Relaxed surfaces of TiZn3Ir4 (Im-3m)

Miller indices refer to the conventional cell with roughly a = 6.0 Å. A slab's termination, or an adsorbate's site, needn't be the most stable one. Unless it was free, the lattice is the bulk crystal's, which may come from another functional.

A (110) slab (12 Ir, 3 Ti and 9 Zn atoms), relaxed in r2SCAN with the first 8 atoms held:
24
Lattice="5.232 0 0 -1.744 4.9328 0 0 0 25.3798" pbc="T T F"
Ir 0.872 1.233 11.622
Zn 3.488 1.233 11.622
Zn 0 3.7 11.622
Ir 2.616 3.7 11.622
Ti 0 0 13.758
Ir 2.616 0 13.758
Ir -0.872 2.466 13.758
Zn 1.744 2.466 13.758
Zn 3.438 1.268 7.25
Zn 0.05 3.665 7.25
Ir 0.84 1.188 7.465
Ir 2.648 3.745 7.465
Ti 1.744 2.466 9.391
Zn 0 0 9.543
Ir 2.616 0 9.494
Ir -0.872 2.466 9.494
Ir 0.855 1.21 15.919
Zn 3.473 1.243 15.862
Zn 0.015 3.689 15.862
Ir 2.633 3.723 15.919
Ir 2.616 0 17.934
Ir -0.872 2.466 17.934
Ti 1.744 2.466 18.037
Zn 0 0 18.241

A (211) slab (20 Ir, 5 Ti and 15 Zn atoms), relaxed in r2SCAN with the first 16 atoms held:
40
Lattice="5.232 0 0 0 8.5438 0 0 0 25.7987" pbc="T T F"
Zn 0 0 11.05
Ir 2.616 0 11.05
Ti 0 4.272 11.05
Ir 2.616 4.272 11.05
Ir 0.872 2.136 12.283
Zn 3.488 2.136 12.283
Ir 0.872 6.408 12.283
Zn 3.488 6.408 12.283
Ti 1.744 0 13.516
Ir 4.36 0 13.516
Zn 1.744 4.272 13.516
Ir 4.36 4.272 13.516
Zn 0 2.136 14.749
Ir 2.616 2.136 14.749
Zn 0 6.408 14.749
Ir 2.616 6.408 14.749
Zn 5.18 2.139 7.364
Zn 5.18 6.405 7.364
Ir 2.575 2.047 7.558
Ir 2.575 6.496 7.558
Zn 3.566 4.272 8.442
Ti 3.557 0 8.502
Ir 0.854 0 8.551
Ir 0.91 4.272 8.619
Ir 4.341 2.159 9.848
Ir 4.341 6.384 9.848
Zn 1.703 2.126 9.879
Zn 1.703 6.418 9.879
Zn 3.578 0 15.909
Ir 0.883 4.272 15.937
Ir 0.928 0 15.988
Ti 3.496 4.272 15.955
Ir 4.387 2.102 17.347
Ir 4.387 6.442 17.347
Zn 1.744 2.188 17.356
Zn 1.744 6.356 17.356
Ir 2.716 0 18.224
Ir 3.041 4.272 18.262
Ti 0.197 0 18.381
Zn 0.359 4.272 18.446

A (310) slab (24 Ir, 6 Ti and 18 Zn atoms), relaxed in r2SCAN with the first 16 atoms held:
48
Lattice="6.0414 0 0 -3.0207 9.5523 0 0 0 25.2075" pbc="T T F"
Zn 0 1.91 11.171
Ti 3.021 1.91 11.171
Ir -1.51 6.687 11.171
Ir 1.51 6.687 11.171
Ir 1.51 0 12.126
Ir 4.531 0 12.126
Zn 0 4.776 12.126
Zn 3.021 4.776 12.126
Ir 1.51 2.866 13.081
Ir 4.531 2.866 13.081
Zn 0 7.642 13.081
Ti 3.021 7.642 13.081
Zn 0 0.955 14.037
Zn 3.021 0.955 14.037
Ir -1.51 5.731 14.037
Ir 1.51 5.731 14.037
Zn 0 9.464 7.41
Ti 3.021 9.34 7.495
Ir -1.419 4.96 7.565
Ir 1.419 4.96 7.565
Zn 0 2.86 8.129
Zn 3.021 2.92 8.171
Ir -1.516 7.619 8.236
Ir 1.516 7.619 8.236
Ir 1.503 1.015 9.149
Ir 4.538 1.015 9.149
Zn 3.021 5.764 9.332
Ti 0 5.679 9.359
Ir 1.522 3.769 10.206
Ir 4.52 3.769 10.206
Zn 0 8.621 10.172
Zn 3.021 8.62 10.19
Zn 3.021 3.807 15.05
Ir -1.531 8.653 15.005
Ir 1.531 8.653 15.005
Ti 0 3.812 15.114
Zn 3.021 6.645 15.828
Zn 0 6.719 15.863
Ir 1.523 1.812 16.009
Ir 4.518 1.812 16.009
Ir -1.436 4.864 16.904
Ir 1.436 4.864 16.904
Ti 0 9.336 17.058
Zn 0 0.107 17.196
Ir -1.59 7.605 17.636
Ir 1.59 7.605 17.636
Zn 3.021 3.041 17.677
Zn 0 2.944 17.755

A (321) slab (28 Ir, 7 Ti and 21 Zn atoms), relaxed in r2SCAN with the first 20 atoms held:
56
Lattice="5.232 0 0 -1.744 13.0509 0 0 0 26.0024" pbc="T T F"
Zn 1.744 0.932 11.387
Ir 4.36 0.932 11.387
Ir 0.872 7.458 11.387
Ti 3.488 7.458 11.387
Zn 1.744 5.127 12.194
Ir 4.36 5.127 12.194
Ir 0.872 11.653 12.194
Zn 3.488 11.653 12.194
Ti 0 2.797 13.001
Ir 2.616 2.797 13.001
Ir -0.872 9.322 13.001
Zn 1.744 9.322 13.001
Ir 0.872 0.466 13.809
Zn 3.488 0.466 13.809
Zn 0 6.992 13.809
Ir 2.616 6.992 13.809
Ir 0.872 4.661 14.616
Zn 3.488 4.661 14.616
Ti 0 11.186 14.616
Ir 2.616 11.186 14.616
Zn -0.257 12.59 7.38
Ir 2.318 12.526 7.585
Zn 3.456 10.211 8.096
Ti 1.554 3.715 8.206
Ir 0.829 10.299 8.279
Ir 4.273 3.714 8.379
Zn 0.022 1.402 8.823
Ir 2.612 1.485 8.814
Zn 1.671 7.881 8.866
Ir -0.979 7.949 9.071
Zn 0.077 5.678 9.635
Ir 2.68 5.59 9.658
Ir -0.933 12.136 9.82
Ti 1.688 12.102 9.809
Ir 0.843 3.27 10.564
Zn -0.038 9.786 10.608
Ir 2.581 9.782 10.599
Zn 3.424 3.238 10.655
Zn 1.78 2.33 15.382
Ir 4.396 2.364 15.409
Ir 0.902 8.877 15.393
Zn 3.538 8.859 15.36
Zn 0.049 0.012 16.15
Ir 0.907 13.043 16.198
Ti 1.657 6.511 16.339
Ir 4.309 6.487 16.274
Ir 2.594 4.197 16.958
Ir -0.891 10.732 17.012
Zn -0.024 4.294 17.245
Zn 1.68 10.707 17.18
Ir 2.649 8.355 17.619
Ir 0.874 1.93 17.721
Ti 3.483 1.903 17.828
Zn 0.04 8.388 17.817
Ir 2.611 12.803 18.434
Zn -0.003 12.663 18.61
